Relaxed structures: Fm-3m NaCl(100) on Cmc21 Bi2GeO5(100)

2 cells of NaCl(100) on 1 of Bi2GeO5(100), with [010] along [001]; the film is strained by −1.2% and −3.5% in the plane and +1.2% along its normal. The learned potential PET-MAD placed the film on the substrate, for up to three pairs of terminations. DFT then relaxed up to 6 Å on each side of the interface, with the rest of the substrate held and the rest of the film rigid, and the same atoms of each slab alone.

The interface (12 Bi, 14 Cl, 6 Ge, 14 Na and 30 O atoms), relaxed in r2SCAN+rVV10:
76
Lattice="5.356 0 0 0 5.4836 0 0 0 56" pbc="T T F"
O 4.488 0.635 7.161
O 1.809 4.865 7.158
Bi 5.326 4.469 8.047
Bi 2.648 1.027 8.052
O 0.733 0.476 9.54
O 3.412 5.013 9.537
O 3.947 2.351 10.371
O 1.27 3.139 10.369
Ge 0.226 1.696 10.658
Ge 2.904 3.795 10.657
O 0.362 1.156 12.305
O 3.04 4.335 12.303
Bi 2.695 1.226 13.303
Bi 0.017 4.258 13.303
O 4.139 0.052 14.573
O 1.461 2.69 14.603
O 4.139 2.794 14.603
O 1.461 5.431 14.573
Bi 0.017 1.516 15.873
Bi 2.695 3.968 15.873
O 3.13 1.806 16.986
O 0.452 3.678 16.986
O 1.132 0.492 18.506
Ge 2.844 1.027 18.506
Ge 0.166 4.457 18.506
O 3.81 4.992 18.506
O 3.13 1.806 20.026
O 0.452 3.678 20.026
Bi 0.017 1.516 21.139
Bi 2.695 3.968 21.139
O 4.139 0.052 22.438
O 1.461 2.69 22.409
O 4.139 2.794 22.409
O 1.461 5.431 22.438
Bi 2.695 1.226 23.709
Bi 0.017 4.258 23.709
O 0.332 1.206 24.679
O 3.009 4.283 24.678
Ge 0.244 1.684 26.348
Ge 2.921 3.806 26.347
O 3.99 2.381 26.684
O 1.311 3.11 26.684
O 0.815 0.423 27.388
O 3.49 5.068 27.388
Bi 2.663 1.049 28.921
Bi 5.341 4.445 28.921
O 4.612 0.748 29.694
O 1.934 4.745 29.695
Na 4.917 1.258 31.919
Na 2.239 4.236 31.92
Cl 2.231 1.512 31.957
Cl 4.909 3.982 31.957
Cl 4.926 1.347 34.752
Na 2.249 1.409 34.763
Cl 2.248 4.149 34.753
Na 4.927 4.087 34.763
Cl 2.25 1.378 37.566
Na 4.928 1.378 37.566
Na 2.25 4.12 37.566
Cl 4.928 4.12 37.566
Na 2.25 1.378 40.374
Cl 4.928 1.378 40.374
Cl 2.25 4.12 40.374
Na 4.928 4.12 40.374
Cl 2.25 1.378 43.182
Na 4.928 1.378 43.182
Na 2.25 4.12 43.182
Cl 4.928 4.12 43.182
Na 2.26 1.385 46.007
Cl 4.934 1.379 45.974
Cl 2.256 4.121 45.974
Na 4.938 4.126 46.007
Na 4.933 1.381 48.737
Na 2.255 4.122 48.737
Cl 2.255 1.379 48.85
Cl 4.933 4.121 48.85

The strained slab of Fm-3m NaCl(100) alone (14 Cl and 14 Na atoms), relaxed in r2SCAN+rVV10:
28
Lattice="5.356 0 0 0 5.4836 0 0 0 30.24" pbc="T T F"
Cl 2.262 1.38 6.648
Cl 4.94 4.123 6.65
Na 4.937 1.383 6.764
Na 2.26 4.123 6.765
Na 2.257 1.377 9.474
Cl 4.937 1.378 9.517
Cl 2.259 4.12 9.516
Na 4.936 4.121 9.48
Cl 2.253 1.379 12.308
Na 4.931 1.379 12.308
Na 2.253 4.121 12.308
Cl 4.931 4.121 12.308
Na 2.253 1.379 15.116
Cl 4.931 1.379 15.116
Cl 2.253 4.121 15.116
Na 4.931 4.121 15.116
Cl 2.253 1.379 17.923
Na 4.931 1.379 17.923
Na 2.253 4.121 17.923
Cl 4.931 4.121 17.923
Na 2.263 1.386 20.748
Cl 4.937 1.38 20.716
Cl 2.259 4.122 20.716
Na 4.941 4.127 20.748
Na 4.935 1.382 23.479
Na 2.257 4.123 23.479
Cl 2.258 1.38 23.592
Cl 4.936 4.122 23.592
